Relaxed structures: Zr3Ti3Sn2Si

In Zr3Ti3Sn2Si, every Si atom was replaced by Ga, Ge or Pb. Each began in the structure of Zr3Ti3Sn2Si, and the atoms and the lattice relaxed within its symmetry.

Zr3Ti3Sn2Si (P-62m), relaxed in PBEsol:
{"group": "P-62m", "cell": {"a": 7.243, "c": 3.817}, "sites": [["Si", "1a", 0, 0, 0], ["Sn", "2d", "1/3", "2/3", 0.5], ["Ti", "3g", 0, 0.7688, 0.5], ["Zr", "3f", 0, 0.3885, 0]]}

Zr3Ti3Sn2Si (P-62m), relaxed in r2SCAN+SOC:
{"group": "P-62m", "cell": {"a": 7.283, "c": 3.88}, "sites": [["Si", "1a", 0, 0, 0], ["Sn", "2d", "1/3", "2/3", 0.5], ["Ti", "3g", 0, 0.7717, 0.5], ["Zr", "3f", 0, 0.3885, 0]]}

Zr3Ti3Sn2Si (P-62m), relaxed in HSE06:
{"group": "P-62m", "cell": {"a": 7.204, "c": 3.941}, "sites": [["Si", "1a", 0, 0, 0], ["Sn", "2d", "1/3", "2/3", 0.5], ["Ti", "3g", 0, 0.7773, 0.5], ["Zr", "3f", 0, 0.3885, 0]]}

Zr3Ti3Sn2Si (P-62m), relaxed in HISS+SOC:
{"group": "P-62m", "cell": {"a": 7.164, "c": 3.957}, "sites": [["Si", "1a", 0, 0, 0], ["Sn", "2d", "1/3", "2/3", 0.5], ["Ti", "3g", 0, 0.7787, 0.5], ["Zr", "3f", 0, 0.3893, 0]]}

Zr3Ti3Sn2Ga (P-62m), relaxed in PBEsol:
{"group": "P-62m", "cell": {"a": 7.322, "c": 3.795}, "sites": [["Ga", "1a", 0, 0, 0], ["Sn", "2d", "1/3", "2/3", 0.5], ["Ti", "3g", 0, 0.7628, 0.5], ["Zr", "3f", 0, 0.3947, 0]]}

Zr3Ti3Sn2Ga (P-62m), relaxed in r2SCAN+SOC:
{"group": "P-62m", "cell": {"a": 7.373, "c": 3.847}, "sites": [["Ga", "1a", 0, 0, 0], ["Sn", "2d", "1/3", "2/3", 0.5], ["Ti", "3g", 0, 0.7649, 0.5], ["Zr", "3f", 0, 0.3955, 0]]}

Zr3Ti3Sn2Ga (P-62m), relaxed in HSE06:
{"group": "P-62m", "cell": {"a": 7.338, "c": 3.851}, "sites": [["Ga", "1a", 0, 0, 0], ["Sn", "2d", "1/3", "2/3", 0.5], ["Ti", "3g", 0, 0.7669, 0.5], ["Zr", "3f", 0, 0.3965, 0]]}

Zr3Ti3Sn2Ga (P-62m), relaxed in HISS+SOC:
{"group": "P-62m", "cell": {"a": 7.299, "c": 3.864}, "sites": [["Ga", "1a", 0, 0, 0], ["Sn", "2d", "1/3", "2/3", 0.5], ["Ti", "3g", 0, 0.7688, 0.5], ["Zr", "3f", 0, 0.3971, 0]]}

Zr3Ti3Sn2Ge (P-62m), relaxed in PBEsol:
{"group": "P-62m", "cell": {"a": 7.282, "c": 3.804}, "sites": [["Ge", "1a", 0, 0, 0], ["Sn", "2d", "1/3", "2/3", 0.5], ["Ti", "3g", 0, 0.7626, 0.5], ["Zr", "3f", 0, 0.3922, 0]]}

Zr3Ti3Sn2Ge (P-62m), relaxed in r2SCAN+SOC:
{"group": "P-62m", "cell": {"a": 7.336, "c": 3.85}, "sites": [["Ge", "1a", 0, 0, 0], ["Sn", "2d", "1/3", "2/3", 0.5], ["Ti", "3g", 0, 0.7639, 0.5], ["Zr", "3f", 0, 0.3927, 0]]}

Zr3Ti3Sn2Ge (P-62m), relaxed in HSE06:
{"group": "P-62m", "cell": {"a": 7.285, "c": 3.868}, "sites": [["Ge", "1a", 0, 0, 0], ["Sn", "2d", "1/3", "2/3", 0.5], ["Ti", "3g", 0, 0.767, 0.5], ["Zr", "3f", 0, 0.3926, 0]]}

Zr3Ti3Sn2Ge (P-62m), relaxed in HISS+SOC:
{"group": "P-62m", "cell": {"a": 7.245, "c": 3.883}, "sites": [["Ge", "1a", 0, 0, 0], ["Sn", "2d", "1/3", "2/3", 0.5], ["Ti", "3g", 0, 0.769, 0.5], ["Zr", "3f", 0, 0.3931, 0]]}

Zr3Ti3Sn2Pb (P-62m), relaxed in PBEsol:
{"group": "P-62m", "cell": {"a": 7.485, "c": 3.806}, "sites": [["Pb", "1a", 0, 0, 0], ["Sn", "2d", "1/3", "2/3", 0.5], ["Ti", "3g", 0, 0.7367, 0.5], ["Zr", "3f", 0, 0.4051, 0]]}

Zr3Ti3Sn2Pb (P-62m), relaxed in r2SCAN+SOC:
{"group": "P-62m", "cell": {"a": 7.529, "c": 3.86}, "sites": [["Pb", "1a", 0, 0, 0], ["Sn", "2d", "1/3", "2/3", 0.5], ["Ti", "3g", 0, 0.7386, 0.5], ["Zr", "3f", 0, 0.4054, 0]]}

Zr3Ti3Sn2Pb (P-62m), relaxed in HSE06:
{"group": "P-62m", "cell": {"a": 7.494, "c": 3.857}, "sites": [["Pb", "1a", 0, 0, 0], ["Sn", "2d", "1/3", "2/3", 0.5], ["Ti", "3g", 0, 0.7388, 0.5], ["Zr", "3f", 0, 0.4056, 0]]}

Zr3Ti3Sn2Pb (P-62m), relaxed in HISS+SOC:
{"group": "P-62m", "cell": {"a": 7.456, "c": 3.861}, "sites": [["Pb", "1a", 0, 0, 0], ["Sn", "2d", "1/3", "2/3", 0.5], ["Ti", "3g", 0, 0.7403, 0.5], ["Zr", "3f", 0, 0.4059, 0]]}
